Relaxed structures from a DFT study of interstitial Si in Si3N4 (P63/m)

They can include metastable forms, forms that only their symmetry keeps from distorting, and reference structures, such as a clean host or a free molecule. Many lattices were held, and may come from another functional. Learned potentials proposed many of the starting structures, and made any amorphous part.

A supercell with the defect (48 N and 37 Si atoms, charge -1, net moment 1 μB), relaxed in r2SCAN:
85
Lattice="3.8027 -6.5865 -5.8122 3.8027 6.5865 -5.8122 7.6055 0 5.8122" pbc="T T T"
N 6.213 -1.952 -9.471
N 10.003 -0.215 -9.445
N 6.601 2.188 -9.442
Si 5.372 -1.55 -8.007
Si 10.057 -1.152 -7.993
N 5.236 0.197 -7.974
N 8.96 1.926 -7.969
Si 7.388 2.663 -7.976
Si 7.778 -2.732 -6.595
N 6.136 -2.215 -6.642
N 10.169 -0.178 -6.572
Si 5.136 1.167 -6.529
Si 9.846 1.542 -6.535
N 6.556 2.192 -6.519
N 5.169 -4.66 -5.08
Si 3.625 -3.867 -5.079
N 3.884 -2.169 -5.082
N 8.572 -2.19 -5.087
N 11.38 -2.182 -5.098
Si 12.976 -1.503 -5.096
Si 5.585 -1.444 -5.084
Si 10.013 -1.086 -5.09
Si 7.613 -0.349 -5.101
N 12.837 0.222 -5.086
N 4.935 0.256 -5.084
N 9.071 2.126 -5.084
Si 7.404 2.685 -5.083
N 4.809 4.424 -5.088
N 7.603 4.399 -5.073
Si 6.22 5.434 -5.086
Si 6.001 -5.076 -3.623
N 7.613 -4.44 -3.624
N 10.378 -4.398 -3.642
Si 7.775 -2.731 -3.579
N 2.396 -0.203 -3.621
N 10.142 -0.169 -3.609
Si 5.128 1.167 -3.638
Si 12.813 1.154 -3.621
Si 9.851 1.553 -3.635
N 3.769 2.234 -3.598
N 6.556 2.189 -3.645
N 11.445 2.215 -3.626
Si 3.996 3.942 -3.634
N 10.054 4.623 -3.624
N 6.134 -2.216 -3.534
Si 11.189 -3.913 -2.178
N 8.628 -2.159 -2.186
N 11.386 -2.203 -2.207
Si 5.377 -1.564 -2.162
Si 2.419 -1.15 -2.172
Si 10.039 -1.141 -2.187
N 5.22 0.18 -2.199
N 8.973 1.964 -2.193
Si 7.389 2.667 -2.195
N 4.831 4.424 -2.18
N 7.62 4.379 -2.195
Si 9.208 5.069 -2.181
N 3.778 -2.207 -2.134
N 11.378 2.227 -0.757
Si 9.002 -5.417 -0.724
N 7.632 -4.362 -0.739
N 10.397 -4.388 -0.715
Si 7.839 -2.644 -0.714
N 6.246 -1.955 -0.707
N 2.395 -0.208 -0.721
N 9.988 -0.201 -0.734
Si 5.2 1.118 -0.737
Si 2.199 1.516 -0.726
Si 9.802 1.519 -0.733
N 3.816 2.144 -0.734
N 6.582 2.174 -0.735
Si 11.605 3.93 -0.73
N 10.02 4.624 -0.724
N 8.667 -2.154 0.731
Si 5.403 -1.538 0.738
Si 10.112 -1.147 0.728
N 5.235 0.189 0.726
N 8.967 1.971 0.722
Si 7.387 2.69 0.72
Si 7.845 -2.656 2.175
Si 5.201 1.135 2.175
Si 9.799 1.515 2.181
N 8.616 -2.153 3.64
N 5.254 0.208 3.635
N 8.946 1.924 3.627

A supercell with the defect (48 N and 37 Si atoms, charge -1, net moment 1 μB), relaxed in HSE06:
85
Lattice="3.8027 -6.5865 -5.8122 3.8027 6.5865 -5.8122 7.6055 0 5.8122" pbc="T T T"
N 6.218 -1.952 -9.472
N 10.007 -0.208 -9.442
N 6.6 2.186 -9.445
Si 5.371 -1.553 -8.01
Si 10.054 -1.149 -7.991
N 5.229 0.194 -7.976
N 8.96 1.927 -7.967
Si 7.387 2.664 -7.978
Si 7.779 -2.721 -6.592
N 6.132 -2.226 -6.649
N 10.138 -0.184 -6.555
Si 5.136 1.165 -6.531
Si 9.839 1.542 -6.53
N 6.551 2.198 -6.524
N 5.171 -4.657 -5.08
Si 3.624 -3.868 -5.081
N 3.885 -2.171 -5.085
N 8.572 -2.15 -5.085
N 11.398 -2.196 -5.1
Si 5.585 -1.455 -5.084
Si 12.989 -1.506 -5.099
Si 10.046 -1.111 -5.088
Si 7.562 -0.326 -5.092
N 12.831 0.218 -5.087
N 4.936 0.257 -5.084
N 9.075 2.141 -5.084
Si 7.401 2.679 -5.085
N 4.811 4.427 -5.087
N 7.602 4.397 -5.071
Si 6.224 5.438 -5.084
Si 6.005 -5.066 -3.622
N 7.618 -4.431 -3.629
N 10.382 -4.404 -3.645
Si 7.775 -2.719 -3.58
N 2.399 -0.205 -3.624
N 10.118 -0.176 -3.623
Si 5.13 1.165 -3.637
Si 12.81 1.152 -3.622
Si 9.845 1.552 -3.64
N 3.771 2.234 -3.593
N 6.551 2.197 -3.642
N 11.442 2.211 -3.626
Si 4.001 3.94 -3.633
N 10.055 4.623 -3.623
N 6.129 -2.227 -3.527
Si 11.191 -3.915 -2.18
N 8.627 -2.161 -2.182
N 11.384 -2.204 -2.216
Si 5.377 -1.565 -2.159
Si 2.421 -1.148 -2.171
Si 10.036 -1.142 -2.19
N 5.219 0.18 -2.196
N 8.973 1.965 -2.194
Si 7.388 2.67 -2.195
N 4.832 4.427 -2.179
N 7.619 4.383 -2.189
Si 9.208 5.069 -2.182
N 3.778 -2.206 -2.133
N 11.38 2.228 -0.76
Si 9 -5.417 -0.725
N 7.629 -4.366 -0.74
N 10.398 -4.392 -0.718
Si 7.837 -2.648 -0.712
N 6.246 -1.954 -0.705
N 2.398 -0.203 -0.722
N 9.992 -0.201 -0.738
Si 5.2 1.118 -0.734
Si 2.204 1.524 -0.726
Si 9.807 1.519 -0.736
N 3.823 2.153 -0.726
N 6.585 2.172 -0.735
Si 11.612 3.93 -0.73
N 10.027 4.626 -0.728
N 8.669 -2.158 0.732
Si 5.401 -1.543 0.739
Si 10.114 -1.148 0.726
N 5.232 0.187 0.728
N 8.974 1.965 0.722
Si 7.395 2.676 0.719
Si 7.846 -2.659 2.176
Si 5.199 1.135 2.175
Si 9.804 1.514 2.182
N 8.619 -2.154 3.639
N 5.244 0.208 3.636
N 8.949 1.924 3.626

A supercell with the defect (48 N and 37 Si atoms, charge -1, net moment 1 μB), relaxed in PBEsol:
85
Lattice="3.8027 -6.5865 -5.8122 3.8027 6.5865 -5.8122 7.6055 0 5.8122" pbc="T T T"
N 6.223 -1.964 -9.469
N 10.013 -0.196 -9.443
N 6.584 2.187 -9.444
Si 5.378 -1.565 -8.006
Si 10.067 -1.137 -7.993
N 5.234 0.181 -7.974
N 8.945 1.928 -7.967
Si 7.372 2.665 -7.977
Si 7.796 -2.723 -6.591
N 6.138 -2.239 -6.636
N 10.168 -0.168 -6.563
Si 5.129 1.15 -6.53
Si 9.833 1.553 -6.532
N 6.539 2.192 -6.519
N 5.154 -4.656 -5.081
Si 3.607 -3.865 -5.08
N 3.89 -2.169 -5.084
N 8.585 -2.16 -5.087
N 11.387 -2.189 -5.098
Si 5.587 -1.461 -5.082
Si 12.987 -1.521 -5.097
Si 10.037 -1.088 -5.09
Si 7.59 -0.312 -5.1
N 4.913 0.237 -5.084
N 12.832 0.206 -5.086
N 9.068 2.156 -5.084
Si 7.388 2.682 -5.083
N 4.823 4.43 -5.087
N 7.601 4.397 -5.071
Si 6.232 5.451 -5.085
Si 5.996 -5.052 -3.623
N 7.616 -4.434 -3.629
N 10.364 -4.401 -3.644
Si 7.791 -2.723 -3.585
N 2.4 -0.191 -3.622
N 10.137 -0.158 -3.617
Si 12.802 1.139 -3.622
Si 5.121 1.15 -3.637
Si 9.841 1.567 -3.638
N 3.772 2.233 -3.593
N 6.54 2.188 -3.643
N 11.443 2.212 -3.627
Si 4.014 3.939 -3.632
N 10.067 4.612 -3.623
N 6.133 -2.245 -3.538
Si 11.172 -3.912 -2.179
N 8.638 -2.154 -2.187
N 11.385 -2.202 -2.211
Si 5.385 -1.579 -2.161
Si 2.43 -1.135 -2.17
Si 10.044 -1.129 -2.188
N 5.218 0.166 -2.199
N 8.963 1.973 -2.194
Si 7.373 2.669 -2.193
N 4.844 4.433 -2.179
N 7.62 4.38 -2.192
Si 9.216 5.053 -2.181
N 3.78 -2.207 -2.132
N 11.382 2.225 -0.76
Si 8.989 -5.431 -0.725
N 7.627 -4.365 -0.742
N 10.379 -4.389 -0.715
Si 7.855 -2.648 -0.714
N 6.258 -1.963 -0.708
N 2.405 -0.189 -0.721
N 9.99 -0.188 -0.737
Si 5.191 1.104 -0.735
Si 2.196 1.54 -0.727
Si 9.799 1.533 -0.735
N 3.821 2.15 -0.729
N 6.57 2.171 -0.734
Si 11.625 3.927 -0.729
N 10.032 4.611 -0.724
N 8.687 -2.154 0.73
Si 5.409 -1.561 0.739
Si 10.128 -1.132 0.727
N 5.232 0.171 0.726
N 8.963 1.979 0.722
Si 7.376 2.684 0.72
Si 7.864 -2.66 2.174
Si 5.19 1.121 2.173
Si 9.796 1.528 2.181
N 8.632 -2.151 3.64
N 5.249 0.194 3.635
N 8.935 1.93 3.625

A supercell with the defect (48 N and 37 Si atoms, charge -1, net moment 1 μB), relaxed in RPBE:
85
Lattice="3.8027 -6.5865 -5.8122 3.8027 6.5865 -5.8122 7.6055 0 5.8122" pbc="T T T"
N 6.221 -1.96 -9.469
N 10.008 -0.2 -9.444
N 6.588 2.186 -9.443
Si 5.377 -1.562 -8.006
Si 10.065 -1.14 -7.993
N 5.241 0.183 -7.972
N 8.945 1.922 -7.967
Si 7.374 2.664 -7.977
Si 7.792 -2.724 -6.59
N 6.134 -2.24 -6.635
N 10.176 -0.168 -6.568
Si 5.131 1.153 -6.529
Si 9.836 1.55 -6.533
N 6.544 2.188 -6.518
N 5.152 -4.664 -5.08
Si 3.609 -3.865 -5.08
N 3.889 -2.169 -5.083
N 8.592 -2.183 -5.087
N 11.382 -2.185 -5.099
Si 5.592 -1.455 -5.083
Si 12.983 -1.517 -5.096
Si 10.024 -1.082 -5.09
Si 7.602 -0.316 -5.104
N 4.913 0.238 -5.084
N 12.841 0.21 -5.086
N 9.07 2.153 -5.083
Si 7.391 2.682 -5.083
N 4.818 4.432 -5.086
N 7.601 4.398 -5.072
Si 6.228 5.449 -5.085
Si 5.995 -5.058 -3.623
N 7.615 -4.437 -3.628
N 10.368 -4.403 -3.644
Si 7.787 -2.724 -3.585
N 2.395 -0.193 -3.622
N 10.145 -0.158 -3.613
Si 12.806 1.141 -3.621
Si 5.122 1.153 -3.638
Si 9.844 1.564 -3.637
N 3.771 2.234 -3.593
N 6.545 2.184 -3.644
N 11.445 2.213 -3.626
Si 4.009 3.942 -3.632
N 10.067 4.617 -3.623
N 6.13 -2.242 -3.54
Si 11.174 -3.914 -2.179
N 11.384 -2.203 -2.21
N 8.633 -2.148 -2.189
Si 5.383 -1.576 -2.162
Si 2.426 -1.137 -2.17
Si 10.042 -1.13 -2.187
N 5.224 0.168 -2.201
N 8.963 1.967 -2.195
Si 7.377 2.666 -2.194
N 4.838 4.437 -2.178
N 7.62 4.378 -2.195
Si 9.215 5.056 -2.181
N 3.778 -2.207 -2.131
N 11.381 2.225 -0.759
Si 8.992 -5.429 -0.725
N 7.629 -4.362 -0.742
N 10.382 -4.39 -0.715
Si 7.852 -2.645 -0.715
N 6.257 -1.958 -0.709
N 2.4 -0.192 -0.721
N 9.985 -0.19 -0.735
Si 5.195 1.105 -0.736
Si 2.194 1.536 -0.726
Si 9.798 1.53 -0.734
N 3.82 2.148 -0.731
N 6.574 2.168 -0.735
Si 11.62 3.93 -0.729
N 10.029 4.615 -0.723
N 8.681 -2.149 0.73
Si 5.409 -1.556 0.738
Si 10.125 -1.134 0.727
N 5.237 0.174 0.726
N 8.961 1.977 0.722
Si 7.376 2.687 0.72
Si 7.861 -2.657 2.174
Si 5.194 1.123 2.174
Si 9.794 1.526 2.181
N 8.626 -2.147 3.641
N 5.256 0.196 3.635
N 8.933 1.924 3.626
